Relaxed point defects in Ba2TiZr2O8 (Cm)

Each is one defect in a periodic cell, named by the atoms that it adds and removes. Nearby atoms may have rearranged, and its site needn't be the most stable one. Unless it was free, the lattice is the bulk crystal's, which may come from another functional.

Ti in place of one O atom (Ba18O71Ti10Zr18, charge +5, atomic moments summing to 0.5 μB), loosely relaxed in r2SCAN:
117
Lattice="6.262 10.6378 0.0195 -6.262 10.6378 -0.0195 -4.1579 0 12.244" pbc="T T T"
Ti -6.085 10.653 0.012
Zr 2.037 14.654 0.012
O -2.109 16.831 0.034
O 2.053 16.865 0.025
Ti 2.145 10.649 0.058
O -2.172 10.688 1.828
O -6.252 10.647 1.881
O 2.002 10.623 1.934
O -2.11 14.663 1.938
O 0.041 3.781 1.97
O 2.44 6.599 1.996
O -2.097 6.824 1.984
Ba -4.16 8.665 2.038
Ba -0.012 8.668 2.036
Ba -4.17 12.603 2.035
Ba -0.015 12.56 2.046
Ba 4.176 12.63 2.039
O 2.017 14.415 2.021
Ti -2.111 16.469 2.001
O -0.397 17.234 1.999
Ba 4.189 8.939 2.051
O -6.304 8.617 3.942
O -2.115 16.784 3.941
Zr -0.01 4.023 3.993
O -2.112 4.362 4
O -4.223 6.239 3.991
O -0.006 6.23 3.984
Zr -2.113 6.515 4.011
O 1.998 8.608 3.977
O -2.166 8.676 3.999
O -4.279 10.613 4.047
O -0.147 10.603 4.044
O -6.317 12.547 3.994
O -2.158 12.581 3.982
O 1.983 12.552 4.043
Ti -6.123 10.629 4.145
O 4.009 10.63 4.069
Zr 2.044 14.661 4.069
O -4.172 14.981 4.054
O -0.055 14.993 4.098
Zr 2 6.559 4.17
Ti -1.998 10.575 4.178
Ti 2.148 10.634 4.168
Zr 0.031 17.2 4.202
Zr -2.112 14.556 4.294
O 0.002 3.777 6.036
O -2.087 6.794 6.036
O -6.29 10.568 5.986
O -2.122 10.62 6.021
O 2.015 10.576 6.026
Ba -2.104 1.931 6.083
O -4.186 3.787 6.071
Ba -4.153 8.65 6.138
Ba -0.012 8.654 6.139
O -4.106 17.4 6.084
O -0.086 17.424 6.129
Ba -2.085 19.331 6.126
Ba -4.188 12.536 6.152
Ba 0.042 12.553 6.173
O -2.104 14.392 6.193
O -6.351 12.523 8.005
Zr -6.28 14.671 7.98
Zr -4.198 4.061 8.108
O -2.097 4.351 8.106
O -4.189 6.242 8.114
O -0.012 6.193 8.069
Zr -2.093 6.525 8.052
O -2.146 8.646 8.102
O 2.014 8.628 8.13
O -6.34 8.66 8.136
O -8.499 10.588 8.097
O -4.324 10.596 8.136
O 2.02 12.547 8.126
O -4.198 14.982 8.137
Zr -4.202 17.154 8.124
Zr -6.282 6.53 8.194
Ti -6.171 10.621 8.22
O -0.109 10.594 8.155
Ti 2.17 10.594 8.247
O -2.143 12.54 8.151
Zr -2.101 14.697 8.247
O -0.022 15.009 8.151
O -2.117 16.86 8.211
Ti -1.96 10.607 8.251
Ba -8.432 12.56 10.05
O -4.191 3.803 10.146
O -2 6.755 10.137
Ba -4.163 8.647 10.132
Ba -8.329 8.651 10.124
O -2.124 10.569 10.122
O 2.059 10.575 10.14
O -6.326 10.684 10.143
Ba -4.084 12.525 10.126
O -6.259 14.193 10.052
O -6.263 6.788 10.203
Ba 0.01 8.687 10.191
Ba 0.025 12.584 10.205
O -2.072 14.413 10.219
O -4.278 17.392 10.167
Zr -6.262 14.744 11.869
O -2.056 4.343 12.109
Zr -2.18 6.587 12.072
O -4.211 15.002 12.126
Zr -4.086 17.23 12.104
O -4.199 1.915 12.156
Zr -4.156 4.019 12.173
O -6.269 4.332 12.23
O -4.166 6.216 12.235
Zr -6.263 6.456 12.228
O -6.298 8.623 12.175
O -2.206 8.615 12.241
Ti -6.194 10.438 12.225
O -0.164 10.619 12.216
O -8.385 10.67 12.15
O -4.352 10.672 12.162
O -2.178 12.558 12.2
O -4.146 19.268 12.242

Ti in place of one Ba atom (Ba17O72Ti10Zr18, charge +2), loosely relaxed in r2SCAN:
117
Lattice="6.262 10.6378 0.0195 -6.262 10.6378 -0.0195 -4.1579 0 12.244" pbc="T T T"
Zr -0.009 4.023 0.018
O -2.155 8.705 0.005
O -4.375 10.568 0
O -2.146 16.822 0.026
Ti 2.183 10.634 0.058
O -0.095 14.963 0.09
O -2.526 12.509 0.286
O 2.035 10.644 1.947
O -0.045 3.827 2.031
O -2.108 6.835 2.012
O 2.057 6.815 2.016
Ba 4.128 8.649 2.022
Ba -4.184 8.657 1.961
Ba 0.02 8.655 2
O -6.494 10.626 1.953
Ba 0.173 12.614 2.036
Ba 4.155 12.661 2.009
O 2.087 14.478 2.033
O -0.029 17.494 2.027
O -2.082 10.767 2.065
O -2.428 14.142 2.093
Ti -3.088 12.276 2.237
O -4.311 11.177 3.444
Ti -6.185 10.767 3.76
O -2.155 12.554 3.915
Zr 0.004 4.056 4.027
Zr -2.096 6.534 4.048
O -2.234 8.726 4.013
O -6.125 8.799 4.024
O -0.042 15.056 3.994
O -2.098 16.909 4.028
O -0.264 1.967 4.094
O -2.11 4.408 4.071
O -4.194 6.265 4.064
O -0.023 6.263 4.052
Zr 2.041 6.586 4.071
O 2.022 8.695 4.051
O -0.059 10.601 4.114
O 4.07 10.609 4.065
O 2.023 12.592 4.057
Zr 2.069 14.733 4.093
Zr -2.117 14.799 4.109
O -4.199 15.065 4.135
Zr 0.017 17.249 4.052
Ti -1.86 10.546 4.206
Ti 2.224 10.63 4.185
O -2.177 10.665 6.004
O -2.082 14.401 6.05
Ba -2.08 1.993 6.124
O -4.202 3.819 6.097
O -0.008 3.816 6.131
O -2.076 6.849 6.078
Ba -4.169 8.632 6.113
O 2.079 10.632 6.065
O -6.199 10.669 6.128
Ba -4.18 12.631 6.053
O -4.16 17.477 6.098
O -0.03 17.491 6.097
Ba -2.053 19.323 6.107
Ba 0.055 8.629 6.177
Ba 0.047 12.611 6.158
Ti -6.131 10.647 7.982
O -0.011 6.235 8.15
O -4.193 6.265 8.12
Zr -6.286 6.563 8.137
Zr -2.094 6.555 8.129
O -2.154 8.69 8.107
O -8.471 10.635 8.124
O -4.285 10.64 8.141
O -0.14 10.636 8.135
O -2.164 12.598 8.115
O 2.012 12.58 8.15
Zr -6.28 14.683 8.12
O -4.193 15.002 8.134
O -0.024 15.02 8.138
O -2.104 16.878 8.14
Zr -4.184 17.184 8.139
Zr -4.188 4.084 8.168
O -2.098 4.378 8.162
O -6.324 8.698 8.151
O 2.026 8.683 8.162
Ti 2.215 10.635 8.243
O -6.319 12.588 8.155
Zr -2.101 14.701 8.158
Ti -1.994 10.632 8.253
O -2.138 10.638 10.111
Ba -4.137 12.607 10.149
O -4.201 3.811 10.179
O -6.277 6.832 10.181
O -2.079 6.834 10.164
Ba -8.355 8.632 10.168
Ba -4.162 8.645 10.153
Ba 0.007 8.658 10.202
O 2.059 10.63 10.17
Ba -8.372 12.604 10.195
Ba 0 12.627 10.214
O -2.12 14.481 10.175
O -4.201 17.424 10.188
O -6.32 10.7 10.266
O -6.265 14.345 10.273
Ti -6.165 10.59 12.076
O -4.312 1.922 12.179
O -6.289 4.377 12.215
O -2.132 4.424 12.161
O -4.204 6.242 12.225
Zr -6.272 6.518 12.218
Zr -2.137 6.561 12.206
O -2.196 8.693 12.2
Ti -10.343 10.647 12.201
O -0.149 10.622 12.193
O -4.33 10.71 12.206
O -2.16 12.605 12.201
Zr -6.359 14.689 12.229
Zr -2.12 14.727 12.232
O -2.129 16.889 12.23
Zr -4.223 17.186 12.228
O -4.3 19.305 12.21

Ti in place of one Ba atom (Ba17O72Ti10Zr18, charge +1, atomic moments summing to 0.8 μB), loosely relaxed in r2SCAN:
117
Lattice="6.262 10.6378 0.0195 -6.262 10.6378 -0.0195 -4.1579 0 12.244" pbc="T T T"
Zr 0.016 4.031 0.012
O -2.156 8.691 -0.003
O -0.052 15.017 0.026
Ti 2.189 10.635 0.072
Ti -6.124 10.671 0.07
O -2.341 12.605 0.148
O 2.024 10.646 1.946
O -0.078 3.837 2.018
O -2.104 6.82 2.011
O 2.067 6.841 2.013
Ba -4.159 8.666 2.007
Ba -0.013 8.686 2.02
O -6.324 10.608 2.002
O -2.266 10.739 2.014
Ti -2.999 12.503 2.009
Ba 0.149 12.611 2.029
O -2.28 14.328 2.007
O 2.096 14.462 2.02
O -0.022 17.471 2.024
Ba 4.166 8.665 2.056
Ba 4.205 12.614 2.053
Ti -6.122 10.668 3.946
O -2.328 12.603 3.872
Zr 0.02 4.027 4.017
O -0.023 6.239 4.048
O -2.144 8.694 4.024
O 1.965 8.702 4.045
O -0.16 10.678 4.048
O -0.047 15.02 4.013
O -2.117 16.896 4.036
O -2.105 4.374 4.069
O -4.199 6.261 4.052
Zr -2.092 6.517 4.05
Zr 2.033 6.586 4.067
O -6.337 8.697 4.051
O -4.315 10.613 4.06
O 4.02 10.626 4.073
O -6.394 12.562 4.078
O 2.005 12.601 4.05
Zr 2.068 14.726 4.086
Zr -2.133 14.777 4.104
O -4.204 15.073 4.104
Zr -0.013 17.221 4.064
Ti -1.996 10.573 4.167
Ti 2.188 10.636 4.179
O 2.034 10.638 6.048
O -2.142 10.681 6.007
Ba -2.091 1.984 6.106
O -4.203 3.824 6.093
O -0.013 3.803 6.108
O -2.092 6.834 6.08
Ba -4.176 8.644 6.093
Ba 0.013 8.663 6.145
O -6.301 10.638 6.135
Ba -4.179 12.605 6.066
Ba 0.023 12.606 6.139
O -2.091 14.401 6.058
O -4.178 17.479 6.089
O -0.02 17.46 6.112
Ba -2.078 19.308 6.104
Ti -6.171 10.639 8.01
O -2.105 4.383 8.149
O -0.019 6.242 8.14
O -4.196 6.26 8.139
Zr -6.288 6.559 8.138
Zr -2.102 6.56 8.129
O -2.167 8.697 8.096
O 2.015 8.685 8.149
O -8.478 10.636 8.127
O -4.322 10.638 8.125
O -0.135 10.641 8.148
O -6.343 12.587 8.143
O -2.176 12.59 8.122
O 2.01 12.588 8.135
Zr -6.285 14.696 8.09
O -4.197 15.01 8.123
O -0.029 15.016 8.146
O -2.111 16.878 8.136
Zr -4.197 17.195 8.134
Zr -4.194 4.078 8.157
O -6.344 8.689 8.151
Ti -1.983 10.636 8.247
Zr -2.111 14.698 8.153
Ti 2.196 10.638 8.266
Ba -4.165 8.661 10.145
O -2.135 10.639 10.11
O 2.059 10.642 10.145
O -4.186 3.801 10.18
O -6.271 6.833 10.184
O -2.08 6.85 10.163
Ba -8.352 8.648 10.17
Ba 0.025 8.672 10.219
Ba -8.354 12.608 10.187
Ba -4.158 12.595 10.163
Ba 0.016 12.619 10.225
O -6.254 14.401 10.2
O -2.114 14.464 10.17
O -4.187 17.449 10.18
O -6.319 10.676 10.254
Ti -6.174 10.57 12.096
O -4.296 1.924 12.193
O -6.27 4.375 12.195
O -2.104 4.44 12.158
O -4.189 6.244 12.222
Zr -6.259 6.519 12.217
Zr -2.13 6.588 12.213
O -2.195 8.704 12.194
O -8.473 10.613 12.203
O -0.137 10.625 12.238
O -4.34 10.677 12.222
O -2.163 12.6 12.201
Zr -2.097 14.721 12.223
Zr -6.297 14.778 12.151
O -6.279 16.899 12.224
O -2.101 16.892 12.226
Zr -4.175 17.222 12.231
O -4.238 19.334 12.218
